Relaxed structures: P4/mmm CoPt(100) on Pnma ZrPtGe(100)

6 cells of CoPt(100) on 2 of ZrPtGe(100), with [001] along [001]; the film is strained by +3.5% and −0.8% in the plane and −1.5% along its normal. The learned potential PET-MAD placed the film on the substrate, for up to three pairs of terminations. DFT then relaxed up to 6 Å on each side of the interface, with the rest of the substrate held and the rest of the film rigid, and the same atoms of each slab alone.

The interface (30 Co, 16 Ge, 46 Pt and 16 Zr atoms), relaxed in r2SCAN+rVV10:
108
Lattice="0 7.6849 0 -7.9549 0 0 0 0 40.32" pbc="T T F"
Ge -4.969 2.734 7.427
Ge -0.992 2.734 7.427
Pt -6.962 4.283 7.551
Pt -2.984 4.283 7.551
Ge -6.961 6.88 7.728
Ge -2.983 6.88 7.728
Pt -4.973 0.495 8.636
Pt -0.996 0.495 8.636
Zr -4.969 5.322 9.195
Zr -0.992 5.322 9.195
Zr -6.961 2.364 9.536
Zr -2.983 2.364 9.536
Pt -6.958 7.16 10.439
Pt -2.981 7.16 10.439
Ge -4.971 0.924 11.108
Ge -0.994 0.924 11.108
Ge -6.961 4.738 11.161
Ge -2.983 4.738 11.161
Pt -4.971 3.332 11.807
Pt -0.993 3.332 11.807
Zr -4.972 6.282 12.598
Zr -0.994 6.282 12.598
Zr -6.96 1.403 12.961
Zr -2.983 1.403 12.961
Pt -6.96 4.336 13.744
Pt -2.983 4.336 13.744
Ge -4.97 2.891 14.392
Ge -0.992 2.904 14.38
Ge -6.952 6.759 14.485
Ge -2.979 6.762 14.481
Pt -4.967 0.473 15.166
Pt -0.987 0.478 15.165
Zr -4.946 5.227 15.9
Zr -0.989 5.269 15.906
Zr -6.968 2.408 16.269
Zr -2.961 2.423 16.271
Pt -6.947 7.217 17.116
Pt -2.976 7.224 17.105
Ge -4.964 0.959 17.758
Ge -6.927 4.772 17.799
Ge -0.985 0.78 17.903
Ge -2.942 4.8 17.864
Pt -0.972 3.331 18.178
Pt -4.949 3.398 18.39
Zr -4.937 6.244 19.261
Zr -2.941 1.96 19.646
Zr -6.989 1.944 19.703
Zr -0.768 5.92 19.659
Pt -6.39 4.398 20.797
Pt -3.683 4.279 20.858
Pt -1.079 0.463 21
Pt -1.037 3.568 20.993
Pt -6.433 7.462 21.084
Pt -3.726 7.638 21.124
Co -5.014 2.041 22.268
Co -2.283 5.868 22.377
Co -7.515 2.017 22.466
Co -2.522 2.04 22.528
Co -7.796 5.833 22.464
Co -5.004 5.856 22.594
Pt -6.332 3.94 23.62
Pt -3.683 3.962 23.649
Pt -6.322 0.121 23.723
Pt -1.03 0.132 23.672
Pt -1.037 3.902 23.668
Pt -3.681 0.104 23.752
Co -5.002 2.04 25.042
Co -7.634 5.865 25.047
Co -5.004 5.858 25.037
Co -2.342 5.866 25.046
Co -7.666 2.034 25.071
Co -2.335 2.031 25.078
Pt -6.322 0.107 26.337
Pt -3.67 0.107 26.337
Pt -1.019 0.107 26.337
Pt -6.322 3.95 26.337
Pt -3.67 3.95 26.337
Pt -1.019 3.95 26.337
Co -7.648 2.028 27.652
Co -4.996 2.028 27.652
Co -2.344 2.028 27.652
Co -7.648 5.871 27.652
Co -4.996 5.871 27.652
Co -2.344 5.871 27.652
Pt -6.322 0.107 28.968
Pt -3.67 0.107 28.968
Pt -1.019 0.107 28.968
Pt -6.322 3.95 28.968
Pt -3.67 3.95 28.968
Pt -1.019 3.95 28.968
Co -7.648 2.028 30.283
Co -4.996 2.028 30.283
Co -2.344 2.028 30.283
Co -7.648 5.871 30.283
Co -4.996 5.871 30.283
Co -2.344 5.871 30.283
Pt -6.322 0.107 31.599
Pt -3.67 0.107 31.599
Pt -1.019 0.107 31.599
Pt -6.322 3.95 31.599
Pt -3.67 3.95 31.599
Pt -1.019 3.95 31.599
Co -7.648 2.028 32.914
Co -4.996 2.028 32.914
Co -2.344 2.028 32.914
Co -7.648 5.871 32.914
Co -4.996 5.871 32.914
Co -2.344 5.871 32.914

The strained slab of P4/mmm CoPt(100) alone (30 Co and 30 Pt atoms), relaxed in r2SCAN+rVV10:
60
Lattice="0 7.6849 0 -7.9549 0 0 0 0 25.6" pbc="T T F"
Pt -6.315 0.126 6.906
Pt -3.664 0.126 6.906
Pt -1.012 0.126 6.906
Pt -6.315 3.969 6.906
Pt -3.664 3.969 6.906
Pt -1.012 3.969 6.906
Co -7.641 2.047 8.201
Co -4.989 2.047 8.201
Co -2.338 2.047 8.201
Co -7.641 5.89 8.201
Co -4.989 5.89 8.201
Co -2.338 5.89 8.201
Pt -6.315 0.126 9.52
Pt -3.664 0.126 9.52
Pt -1.012 0.126 9.52
Pt -6.315 3.969 9.52
Pt -3.664 3.969 9.52
Pt -1.012 3.969 9.52
Co -7.641 2.047 10.844
Co -4.989 2.047 10.844
Co -2.338 2.047 10.844
Co -7.641 5.89 10.844
Co -4.989 5.89 10.844
Co -2.338 5.89 10.844
Pt -6.315 0.126 12.142
Pt -3.664 0.126 12.142
Pt -1.012 0.126 12.142
Pt -6.315 3.969 12.142
Pt -3.664 3.969 12.142
Pt -1.012 3.969 12.142
Co -7.641 2.047 13.458
Co -4.989 2.047 13.458
Co -2.338 2.047 13.458
Co -7.641 5.89 13.458
Co -4.989 5.89 13.458
Co -2.338 5.89 13.458
Pt -6.315 0.126 14.773
Pt -3.664 0.126 14.773
Pt -1.012 0.126 14.773
Pt -6.315 3.969 14.773
Pt -3.664 3.969 14.773
Pt -1.012 3.969 14.773
Co -7.641 2.047 16.089
Co -4.989 2.047 16.089
Co -2.338 2.047 16.089
Co -7.641 5.89 16.089
Co -4.989 5.89 16.089
Co -2.338 5.89 16.089
Pt -6.315 0.126 17.404
Pt -3.664 0.126 17.404
Pt -1.012 0.126 17.404
Pt -6.315 3.969 17.404
Pt -3.664 3.969 17.404
Pt -1.012 3.969 17.404
Co -7.641 2.047 18.72
Co -4.989 2.047 18.72
Co -2.338 2.047 18.72
Co -7.641 5.89 18.72
Co -4.989 5.89 18.72
Co -2.338 5.89 18.72

The interface (30 Co, 16 Ge, 46 Pt and 16 Zr atoms), relaxed in r2SCAN+rVV10:
108
Lattice="0 7.6849 0 -7.9549 0 0 0 0 38.4" pbc="T T F"
Ge -4.969 2.734 6.56
Ge -0.992 2.734 6.56
Pt -6.962 4.283 6.684
Pt -2.984 4.283 6.684
Ge -6.961 6.88 6.861
Ge -2.983 6.88 6.861
Pt -4.973 0.495 7.769
Pt -0.996 0.495 7.769
Zr -4.969 5.322 8.328
Zr -0.992 5.322 8.328
Zr -6.961 2.364 8.67
Zr -2.983 2.364 8.67
Pt -6.958 7.16 9.572
Pt -2.981 7.16 9.572
Ge -4.971 0.924 10.242
Ge -0.994 0.924 10.242
Ge -6.961 4.738 10.294
Ge -2.983 4.738 10.294
Pt -4.971 3.332 10.94
Pt -0.993 3.332 10.94
Zr -4.972 6.282 11.732
Zr -0.994 6.282 11.732
Zr -6.96 1.403 12.094
Zr -2.983 1.403 12.094
Pt -6.96 4.336 12.877
Pt -2.983 4.336 12.877
Ge -4.973 2.902 13.523
Ge -0.995 2.897 13.519
Ge -6.965 6.754 13.617
Ge -2.982 6.753 13.617
Pt -4.974 0.477 14.28
Pt -0.997 0.474 14.3
Zr -4.976 5.243 15.046
Zr -0.995 5.228 15.055
Zr -6.97 2.432 15.398
Zr -2.98 2.428 15.394
Pt -6.963 7.177 16.245
Pt -2.989 7.18 16.244
Ge -4.979 0.852 16.889
Ge -0.999 0.908 16.88
Ge -6.996 4.771 17.036
Ge -2.958 4.769 17.021
Pt -4.977 3.367 17.4
Pt -1.003 3.355 17.59
Zr -4.96 6.126 18.519
Zr -1.012 6.262 18.483
Zr -6.931 1.702 18.68
Zr -3.033 1.694 18.682
Co -2.397 4.073 19.838
Co -7.661 4.048 19.864
Co -5.042 3.85 20.009
Co -5.024 0.238 20.247
Co -7.71 0.044 20.386
Co -2.377 0.025 20.385
Pt -1.057 2.117 21.05
Pt -6.349 5.828 21.165
Pt -3.725 5.81 21.178
Pt -6.364 2.113 21.324
Pt -3.701 2.126 21.304
Pt -1.058 5.749 21.287
Co -7.673 3.961 22.643
Co -2.396 3.959 22.64
Co -5.044 0.136 22.673
Co -2.343 0.117 22.747
Co -5.039 3.97 22.679
Co -7.716 0.119 22.765
Pt -1.062 2.074 23.882
Pt -6.356 5.885 23.916
Pt -3.716 5.891 23.919
Pt -6.366 2.046 23.982
Pt -3.706 2.037 23.971
Pt -1.061 5.858 23.962
Co -7.691 0.122 25.279
Co -5.039 0.122 25.279
Co -2.388 0.122 25.279
Co -7.691 3.965 25.279
Co -5.039 3.965 25.279
Co -2.388 3.965 25.279
Pt -6.365 2.044 26.595
Pt -3.714 2.044 26.595
Pt -1.062 2.044 26.595
Pt -6.365 5.886 26.595
Pt -3.714 5.886 26.595
Pt -1.062 5.886 26.595
Co -7.691 0.122 27.91
Co -5.039 0.122 27.91
Co -2.388 0.122 27.91
Co -7.691 3.965 27.91
Co -5.039 3.965 27.91
Co -2.388 3.965 27.91
Pt -6.365 2.044 29.226
Pt -3.714 2.044 29.226
Pt -1.062 2.044 29.226
Pt -6.365 5.886 29.226
Pt -3.714 5.886 29.226
Pt -1.062 5.886 29.226
Co -7.691 0.122 30.541
Co -5.039 0.122 30.541
Co -2.388 0.122 30.541
Co -7.691 3.965 30.541
Co -5.039 3.965 30.541
Co -2.388 3.965 30.541
Pt -6.365 2.044 31.857
Pt -3.714 2.044 31.857
Pt -1.062 2.044 31.857
Pt -6.365 5.886 31.857
Pt -3.714 5.886 31.857
Pt -1.062 5.886 31.857

The strained slab of P4/mmm CoPt(100) alone (30 Co and 30 Pt atoms), relaxed in r2SCAN+rVV10:
60
Lattice="0 7.6849 0 -7.9549 0 0 0 0 25.6" pbc="T T F"
Co -7.681 0.113 7.169
Co -5.03 0.113 7.169
Co -2.378 0.113 7.169
Co -7.681 3.955 7.169
Co -5.03 3.955 7.169
Co -2.378 3.955 7.169
Pt -6.356 2.034 8.126
Pt -3.704 2.034 8.126
Pt -1.053 2.034 8.126
Pt -6.356 5.877 8.126
Pt -3.704 5.877 8.126
Pt -1.053 5.877 8.126
Co -7.7 0.113 9.592
Co -5.049 0.113 9.592
Co -2.397 0.113 9.592
Co -7.7 3.955 9.592
Co -5.049 3.955 9.592
Co -2.397 3.955 9.592
Pt -6.371 2.034 10.828
Pt -3.72 2.034 10.828
Pt -1.068 2.034 10.828
Pt -6.371 5.877 10.828
Pt -3.72 5.877 10.828
Pt -1.068 5.877 10.828
Co -7.696 0.113 12.142
Co -5.044 0.113 12.142
Co -2.392 0.113 12.142
Co -7.696 3.955 12.142
Co -5.044 3.955 12.142
Co -2.392 3.955 12.142
Pt -6.37 2.034 13.458
Pt -3.718 2.034 13.458
Pt -1.067 2.034 13.458
Pt -6.37 5.877 13.458
Pt -3.718 5.877 13.458
Pt -1.067 5.877 13.458
Co -7.696 0.113 14.773
Co -5.044 0.113 14.773
Co -2.392 0.113 14.773
Co -7.696 3.955 14.773
Co -5.044 3.955 14.773
Co -2.392 3.955 14.773
Pt -6.37 2.034 16.089
Pt -3.718 2.034 16.089
Pt -1.067 2.034 16.089
Pt -6.37 5.877 16.089
Pt -3.718 5.877 16.089
Pt -1.067 5.877 16.089
Co -7.696 0.113 17.404
Co -5.044 0.113 17.404
Co -2.392 0.113 17.404
Co -7.696 3.955 17.404
Co -5.044 3.955 17.404
Co -2.392 3.955 17.404
Pt -6.37 2.034 18.72
Pt -3.718 2.034 18.72
Pt -1.067 2.034 18.72
Pt -6.37 5.877 18.72
Pt -3.718 5.877 18.72
Pt -1.067 5.877 18.72

The interface (30 Co, 16 Ge, 46 Pt and 16 Zr atoms), relaxed in r2SCAN+rVV10:
108
Lattice="0 7.6849 0 -7.9549 0 0 0 0 40.32" pbc="T T F"
Zr -6.961 1.4 7.384
Zr -2.984 1.4 7.384
Ge -4.973 2.871 8.239
Ge -0.996 2.871 8.239
Pt -6.962 4.299 8.414
Pt -2.984 4.299 8.414
Ge -6.962 6.72 8.463
Ge -2.984 6.72 8.463
Pt -4.971 0.449 9.387
Pt -0.994 0.449 9.387
Zr -4.972 5.329 10.082
Zr -0.995 5.329 10.082
Zr -6.961 2.375 10.454
Zr -2.984 2.375 10.454
Pt -6.959 7.194 11.268
Pt -2.981 7.194 11.268
Ge -4.971 0.923 11.942
Ge -0.994 0.923 11.942
Ge -6.962 4.757 12.009
Ge -2.985 4.757 12.009
Pt -4.972 3.349 12.662
Pt -0.994 3.349 12.662
Zr -4.972 6.282 13.445
Zr -0.994 6.282 13.445
Zr -6.96 1.403 13.807
Zr -2.983 1.403 13.807
Pt -6.96 4.336 14.59
Pt -2.983 4.336 14.59
Ge -4.966 2.905 15.261
Ge -1 2.907 15.262
Ge -6.96 6.752 15.333
Ge -2.983 6.77 15.32
Pt -4.968 0.485 15.976
Pt -0.997 0.485 15.972
Zr -4.92 5.223 16.779
Zr -1.045 5.224 16.782
Zr -6.958 2.434 17.127
Zr -2.984 2.421 17.16
Pt -2.986 7.195 17.941
Pt -6.955 7.282 17.916
Ge -4.992 1.076 18.643
Ge -0.972 1.063 18.617
Ge -6.966 4.802 18.596
Ge -2.977 4.655 18.867
Pt -5.082 3.392 19.39
Pt -0.883 3.369 19.402
Zr -5.008 6.376 19.863
Zr -0.954 6.377 19.873
Co -6.922 0.981 20.848
Co -4.32 1.027 21.04
Co -1.628 1.056 21.011
Co -6.954 4.652 21.126
Co -4.114 4.585 21.436
Co -1.788 4.585 21.463
Pt -2.953 6.802 22.131
Pt -0.295 2.74 22.313
Pt -5.624 2.759 22.31
Pt -5.63 6.675 22.364
Pt -0.276 6.685 22.359
Pt -2.963 2.608 22.467
Co -6.93 4.728 23.717
Co -4.327 0.833 23.76
Co -1.582 0.837 23.762
Co -6.929 0.86 23.754
Co -4.298 4.716 23.794
Co -1.607 4.714 23.805
Pt -5.605 2.784 24.992
Pt -0.294 2.784 24.993
Pt -5.598 6.613 25.047
Pt -2.95 6.625 24.963
Pt -0.303 6.612 25.043
Pt -2.95 2.779 25.062
Co -6.927 0.854 26.349
Co -4.275 0.854 26.349
Co -1.624 0.854 26.349
Co -6.927 4.697 26.349
Co -4.275 4.697 26.349
Co -1.624 4.697 26.349
Pt -5.601 2.775 27.664
Pt -2.95 2.775 27.664
Pt -0.298 2.775 27.664
Pt -5.601 6.618 27.664
Pt -2.95 6.618 27.664
Pt -0.298 6.618 27.664
Co -6.927 0.854 28.98
Co -4.275 0.854 28.98
Co -1.624 0.854 28.98
Co -6.927 4.697 28.98
Co -4.275 4.697 28.98
Co -1.624 4.697 28.98
Pt -5.601 2.775 30.295
Pt -2.95 2.775 30.295
Pt -0.298 2.775 30.295
Pt -5.601 6.618 30.295
Pt -2.95 6.618 30.295
Pt -0.298 6.618 30.295
Co -6.927 0.854 31.611
Co -4.275 0.854 31.611
Co -1.624 0.854 31.611
Co -6.927 4.697 31.611
Co -4.275 4.697 31.611
Co -1.624 4.697 31.611
Pt -5.601 2.775 32.926
Pt -2.95 2.775 32.926
Pt -0.298 2.775 32.926
Pt -5.601 6.618 32.926
Pt -2.95 6.618 32.926
Pt -0.298 6.618 32.926
